Relaxed surfaces of TaSe4 (P4/mcc)

Miller indices refer to the conventional cell with roughly a = 6.0 Å, c = 6.3 Å. A slab's termination, or an adsorbate's site, needn't be the most stable one. Unless it was free, the lattice is the bulk crystal's, which may come from another functional.

A (110) slab with Se4 beyond the crystal's formula (52 Se and 12 Ta atoms), relaxed in r2SCAN+rVV10:
64
Lattice="8.3782 0 0 0 12.7576 0 0 0 29.9865" pbc="T T F"
Se 2.367 9.248 7.768
Se 3.101 7.1 8.13
Se 0.691 6.472 8.785
Se 0.506 12.682 8.85
Se 8.123 3.229 8.851
Se 7.258 9.509 9.013
Se 6.698 0.1 9.628
Se 1.9 3.19 9.729
Se 6.589 6.259 9.828
Se 2.034 9.581 10.132
Ta 8.372 7.949 10.847
Ta 8.349 11.041 10.844
Ta 0.081 1.634 10.926
Ta 0.109 4.893 10.897
Se 6.249 9.531 11.218
Se 6.473 3.214 11.613
Se 2.103 6.416 11.598
Se 2 12.751 11.627
Se 7.561 12.686 12.842
Se 0.903 3.213 12.916
Se 3.351 3.157 12.887
Se 7.615 6.439 12.941
Se 0.789 9.558 12.853
Se 5.083 12.728 12.964
Se 5.139 6.413 13.058
Se 3.413 9.601 13.086
Se 2.195 0 14.148
Se 6.178 3.151 14.132
Se 2.31 6.382 14.107
Se 6.028 9.599 14.068
Ta 4.192 1.51 14.946
Ta 4.192 4.67 14.927
Ta 4.186 11.247 15.041
Ta 4.187 8.088 15.06
Se 6.183 0 15.838
Se 2.351 3.159 15.919
Se 6.068 6.375 15.879
Se 2.2 9.607 15.855
Se 4.965 3.156 16.901
Se 3.24 6.345 16.928
Se 3.295 0.029 17.022
Se 0.763 6.318 17.046
Se 0.817 0.072 17.145
Se 7.589 3.2 17.133
Se 7.475 9.545 17.071
Se 5.027 9.6 17.099
Se 6.378 0.007 18.36
Se 6.275 6.342 18.389
Se 1.905 9.544 18.373
Se 2.129 3.226 18.768
Ta 0.029 1.716 19.143
Ta 0.006 4.808 19.139
Ta 8.269 7.865 19.09
Ta 8.297 11.124 19.061
Se 6.344 3.177 19.855
Se 1.789 6.498 20.158
Se 6.478 9.568 20.258
Se 1.68 12.658 20.359
Se 1.12 3.249 20.973
Se 7.872 0.076 21.137
Se 0.255 9.529 21.136
Se 7.687 6.285 21.201
Se 5.277 5.657 21.857
Se 6.012 3.51 22.219

A (110) slab with Se6 beyond the crystal's formula (54 Se and 12 Ta atoms), relaxed in r2SCAN+rVV10:
66
Lattice="6.3788 0 0 0 16.7563 0 0 0 29.9865" pbc="T T F"
Se 4.948 12.693 7.471
Se 6.266 14.583 7.664
Se 3.044 13.214 8.747
Se 3.196 15.926 8.796
Se 6.378 8.709 8.915
Se 6.357 0.933 8.971
Se 3.193 7.814 8.989
Se 3.182 1.6 9.613
Se 3.195 10.083 9.659
Se 0.005 6.546 9.812
Se 0.018 14.603 10.054
Ta 1.594 16.651 10.789
Ta 4.774 16.665 10.811
Ta 1.583 8.36 10.999
Ta 4.801 8.357 11.001
Se 0.007 1.991 11.165
Se 0 10.432 11.573
Se 3.202 14.661 11.632
Se 3.191 6.333 11.694
Se 3.179 0.788 12.809
Se 0.006 15.995 12.866
Se 3.188 3.269 12.987
Se 0 4.999 12.969
Se 0.003 7.517 12.994
Se 3.191 9.222 12.956
Se 3.19 11.69 12.982
Se 6.378 13.472 13.073
Se 6.378 2.345 14.015
Se 0.002 10.648 14.093
Se 3.191 14.541 14.141
Se 3.189 6.142 14.166
Ta 1.565 4.188 14.993
Ta 4.813 4.19 14.994
Ta 1.62 12.569 14.992
Ta 4.759 12.565 14.994
Se 3.19 2.236 15.821
Se 3.188 10.593 15.846
Se 6.377 14.486 15.893
Se 0.001 6.033 15.972
Se 0.001 11.663 16.914
Se 6.376 0.861 16.992
Se 0 3.379 17.017
Se 3.191 5.11 16.999
Se 3.189 13.445 17.005
Se 3.188 15.912 17.03
Se 6.373 9.139 17.121
Se 3.199 7.59 17.177
Se 3.188 2.045 18.292
Se 3.177 10.473 18.355
Se 0 14.703 18.414
Se 6.372 6.387 18.821
Ta 1.578 0.021 18.986
Ta 4.796 0.018 18.988
Ta 1.605 8.469 19.175
Ta 4.785 8.483 19.197
Se 6.36 10.531 19.933
Se 6.374 1.832 20.175
Se 3.184 15.051 20.328
Se 3.197 6.778 20.374
Se 3.185 0.564 20.998
Se 0.021 7.445 21.016
Se 0.001 16.425 21.072
Se 3.183 9.209 21.191
Se 3.334 11.921 21.239
Se 0.112 10.551 22.322
Se 1.431 12.441 22.516

A (110) slab (24 Se and 6 Ta atoms), relaxed in r2SCAN+rVV10:
30
Lattice="6.3788 0 0 0 8.3782 0 0 0 27.2363" pbc="T T F"
Se 0 0.41 7.528
Se 3.189 7.968 7.528
Se 3.189 1.777 8.347
Se 0 6.601 8.347
Ta 1.595 0 9.594
Ta 4.784 0 9.594
Se 0 2.045 10.224
Se 3.189 6.333 10.224
Se 3.189 0.809 11.585
Se 3.189 3.286 11.647
Se 0 5.092 11.647
Se 0 7.569 11.585
Se 0 2.254 12.742
Se 3.189 6.125 12.742
Ta 1.595 4.189 13.618
Ta 4.784 4.189 13.618
Se 3.189 2.254 14.495
Se 0 6.125 14.495
Se 0 3.286 15.589
Se 3.189 5.092 15.589
Se 0 0.809 15.651
Se 3.189 7.569 15.651
Se 3.189 2.045 17.012
Se 0 6.333 17.012
Ta 1.595 0 17.643
Ta 4.784 0 17.643
Se 0 1.777 18.889
Se 3.189 6.601 18.889
Se 3.189 0.41 19.709
Se 0 7.968 19.709

A (110) slab with Se8 beyond the crystal's formula (24 Se and 4 Ta atoms), relaxed in r2SCAN+rVV10:
28
Lattice="6.3788 0 0 0 8.3782 0 0 0 25.7975" pbc="T T F"
Se 3.579 4.15 7.006
Se 5.994 4.227 7.008
Se 3.177 1.965 7.561
Se 0.013 6.413 7.56
Se 6.371 0.997 8.964
Se 3.197 7.382 8.963
Se 3.192 2.039 9.969
Se 6.375 6.34 9.968
Ta 1.594 0 10.761
Ta 4.783 0 10.775
Se 0.003 1.992 11.584
Se 3.185 6.386 11.582
Se 3.185 0.833 12.788
Se 0.003 7.544 12.788
Se 3.192 3.355 13.01
Se 6.375 5.022 13.009
Se 6.374 2.197 14.215
Se 3.193 6.181 14.214
Ta 1.594 4.189 15.022
Ta 4.784 4.189 15.036
Se 3.186 2.151 15.83
Se 0.002 6.228 15.828
Se 0.008 3.193 16.835
Se 3.182 5.186 16.833
Se 3.202 2.224 18.237
Se 6.367 6.154 18.236
Se 2.805 0.038 18.79
Se 0.39 8.339 18.791

A (110) slab with Se2 beyond the crystal's formula (50 Se and 12 Ta atoms), relaxed in r2SCAN+rVV10:
62
Lattice="8.3782 0 0 0 12.7576 0 0 0 29.9865" pbc="T T F"
Se 6.625 0 7.613
Se 0.77 0 8.799
Se 7.701 3.117 8.829
Se 7.701 9.64 8.829
Se 0.117 6.379 8.885
Se 1.55 3.276 9.516
Se 1.55 9.481 9.516
Se 6.379 6.379 9.844
Se 6.244 0 9.933
Ta 8.322 1.491 10.797
Ta 8.322 11.267 10.797
Se 2.092 0 10.939
Ta 8.254 4.714 10.925
Ta 8.254 8.043 10.925
Se 1.901 6.379 11.526
Se 6.294 3.155 11.64
Se 6.294 9.603 11.64
Se 7.548 0 12.798
Se 0.822 3.108 12.844
Se 0.822 9.65 12.844
Se 7.567 6.379 12.918
Se 4.722 0 13.016
Se 3.266 3.247 12.981
Se 5.081 6.379 12.998
Se 3.266 9.51 12.981
Se 2.425 0 14.014
Se 6.147 3.192 14.119
Se 2.207 6.379 14.143
Se 6.147 9.565 14.119
Ta 4.189 1.696 14.993
Ta 4.189 4.882 14.993
Ta 4.189 7.875 14.993
Ta 4.189 11.062 14.993
Se 6.171 6.379 15.843
Se 2.231 3.192 15.867
Se 2.231 9.565 15.867
Se 5.953 0 15.972
Se 3.656 0 16.97
Se 5.112 3.247 17.006
Se 3.297 6.379 16.989
Se 5.112 9.51 17.006
Se 7.556 3.108 17.143
Se 0.811 6.379 17.069
Se 7.556 9.65 17.143
Se 0.83 0 17.189
Se 2.084 3.155 18.346
Se 2.084 9.603 18.346
Se 6.477 6.379 18.46
Se 6.286 0 19.047
Ta 0.124 4.714 19.062
Ta 0.124 8.043 19.062
Ta 0.056 1.491 19.19
Ta 0.056 11.267 19.19
Se 2.134 0 20.053
Se 1.999 6.379 20.143
Se 6.828 3.276 20.47
Se 6.828 9.481 20.47
Se 8.262 6.379 21.101
Se 7.608 0 21.188
Se 0.677 3.117 21.158
Se 0.677 9.64 21.158
Se 1.753 0 22.374

A (110) slab with Se2Ta beyond the crystal's formula (46 Se and 12 Ta atoms), relaxed in r2SCAN+rVV10:
58
Lattice="8.3782 0 0 0 12.7576 0 0 0 27.2363" pbc="T T F"
Se 0.144 0 7.41
Se 7.772 3.262 7.485
Se 7.772 9.495 7.485
Se 1.609 3.143 8.211
Se 1.609 9.615 8.211
Se 6.689 6.379 8.339
Se 6.404 0 8.398
Se 1.878 6.379 9.393
Ta 8.288 1.539 9.529
Ta 8.302 4.811 9.515
Ta 8.302 7.946 9.515
Ta 8.288 11.218 9.529
Se 1.964 0 10.133
Se 6.309 3.178 10.303
Se 6.309 9.579 10.303
Se 0.81 3.196 11.502
Se 7.554 6.379 11.523
Se 0.81 9.561 11.502
Se 5.071 0 11.623
Se 7.565 0 11.558
Se 3.259 3.139 11.611
Se 4.799 6.379 11.608
Se 3.259 9.619 11.611
Se 2.432 6.379 12.612
Se 2.22 0 12.761
Se 6.141 3.183 12.767
Se 6.141 9.575 12.767
Ta 4.189 1.502 13.618
Ta 4.189 4.729 13.618
Ta 4.189 8.028 13.618
Ta 4.189 11.256 13.618
Se 6.158 0 14.475
Se 2.237 3.183 14.469
Se 2.237 9.575 14.469
Se 5.946 6.379 14.624
Se 3.307 0 15.613
Se 5.119 3.139 15.625
Se 3.579 6.379 15.628
Se 5.119 9.619 15.625
Se 0.813 0 15.678
Se 7.568 3.196 15.734
Se 0.824 6.379 15.713
Se 7.568 9.561 15.734
Se 2.069 3.178 16.933
Se 2.069 9.579 16.933
Se 6.414 0 17.103
Ta 0.091 1.539 17.707
Ta 0.076 4.811 17.721
Ta 0.076 7.946 17.721
Ta 0.091 11.218 17.707
Se 6.5 6.379 17.843
Se 1.974 0 18.839
Se 1.689 6.379 18.897
Se 6.77 3.143 19.025
Se 6.77 9.615 19.025
Se 8.235 0 19.827
Se 0.607 3.262 19.751
Se 0.607 9.495 19.751

A (110) slab with Se2 beyond the crystal's formula (50 Se and 12 Ta atoms), relaxed in r2SCAN+rVV10:
62
Lattice="8.3782 0 0 0 12.7576 0 0 0 27.6982" pbc="T T F"
Se 4.691 0 7.554
Se 7.175 0 7.744
Se 3.59 3.195 7.708
Se 3.59 9.563 7.708
Se 4.449 6.379 7.815
Se 5.805 3.184 8.441
Se 5.805 9.573 8.441
Se 2.193 0 8.689
Se 2.295 6.379 8.699
Ta 4.126 1.481 9.661
Ta 4.126 11.277 9.661
Ta 4.128 4.69 9.823
Ta 4.128 8.067 9.823
Se 6.38 0 10.094
Se 6.158 6.379 10.417
Se 2.13 3.144 10.49
Se 2.13 9.613 10.49
Se 5.024 3.086 11.721
Se 5.024 9.671 11.721
Se 0.853 0 11.798
Se 3.383 0 11.766
Se 7.489 3.151 11.826
Se 3.431 6.379 11.811
Se 7.489 9.606 11.826
Se 0.94 6.379 11.976
Se 6.447 0 12.958
Se 1.972 3.132 12.99
Se 6.543 6.379 12.977
Se 1.972 9.625 12.99
Ta 0 1.481 13.849
Ta 0 4.61 13.849
Ta 0 8.147 13.849
Ta 0 11.276 13.849
Se 1.931 0 14.74
Se 6.406 3.132 14.708
Se 1.835 6.379 14.721
Se 6.406 9.625 14.708
Se 7.438 6.379 15.723
Se 4.996 0 15.932
Se 7.525 0 15.9
Se 0.889 3.151 15.872
Se 4.948 6.379 15.887
Se 0.889 9.606 15.872
Se 3.355 3.086 15.977
Se 3.355 9.671 15.977
Se 6.248 3.144 17.208
Se 6.248 9.613 17.208
Se 2.22 6.379 17.282
Se 1.998 0 17.604
Ta 4.25 4.69 17.875
Ta 4.25 8.067 17.875
Ta 4.252 1.481 18.038
Ta 4.252 11.277 18.038
Se 6.185 0 19.009
Se 6.083 6.379 18.999
Se 2.573 3.184 19.257
Se 2.573 9.573 19.257
Se 3.929 6.379 19.883
Se 1.203 0 19.954
Se 4.788 3.195 19.99
Se 4.788 9.563 19.99
Se 3.687 0 20.144

A (110) slab with Se2Ta beyond the crystal's formula (46 Se and 12 Ta atoms), relaxed in r2SCAN+rVV10:
58
Lattice="8.3782 0 0 0 12.7576 0 0 0 27.2363" pbc="T T F"
Se 0.373 6.379 7.322
Se 0.676 0 7.732
Se 7.235 3.115 7.674
Se 7.235 9.642 7.674
Se 6.596 6.379 8.249
Se 2.028 3.336 8.564
Se 2.028 9.421 8.564
Ta 0.224 1.877 9.454
Ta 8.371 4.859 9.453
Ta 8.371 7.899 9.453
Ta 0.224 10.88 9.454
Se 6.355 3.174 9.954
Se 6.355 9.583 9.954
Se 2.004 0 10.083
Se 2.056 6.379 10.214
Se 7.545 0 11.176
Se 5.049 0 11.529
Se 7.562 6.379 11.501
Se 3.347 3.206 11.597
Se 0.847 3.256 11.582
Se 0.847 9.502 11.582
Se 3.347 9.552 11.597
Se 5.114 6.379 11.659
Se 2.284 0 12.724
Se 6.068 3.166 12.722
Se 2.272 6.379 12.722
Se 6.068 9.592 12.722
Ta 4.189 1.566 13.618
Ta 4.189 4.713 13.618
Ta 4.189 8.045 13.618
Ta 4.189 11.192 13.618
Se 6.094 0 14.512
Se 2.311 3.166 14.515
Se 6.106 6.379 14.514
Se 2.311 9.592 14.515
Se 5.031 3.206 15.639
Se 3.264 6.379 15.577
Se 5.031 9.552 15.639
Se 3.329 0 15.707
Se 7.531 3.256 15.654
Se 0.816 6.379 15.736
Se 7.531 9.502 15.654
Se 0.833 0 16.061
Se 6.323 6.379 17.022
Se 6.374 0 17.153
Se 2.023 3.174 17.282
Se 2.023 9.583 17.282
Ta 8.155 1.877 17.782
Ta 0.007 4.859 17.783
Ta 0.007 7.899 17.783
Ta 8.155 10.88 17.782
Se 6.35 3.336 18.672
Se 6.35 9.421 18.672
Se 1.782 6.379 18.988
Se 7.702 0 19.505
Se 1.143 3.115 19.562
Se 1.143 9.642 19.562
Se 8.005 6.379 19.914
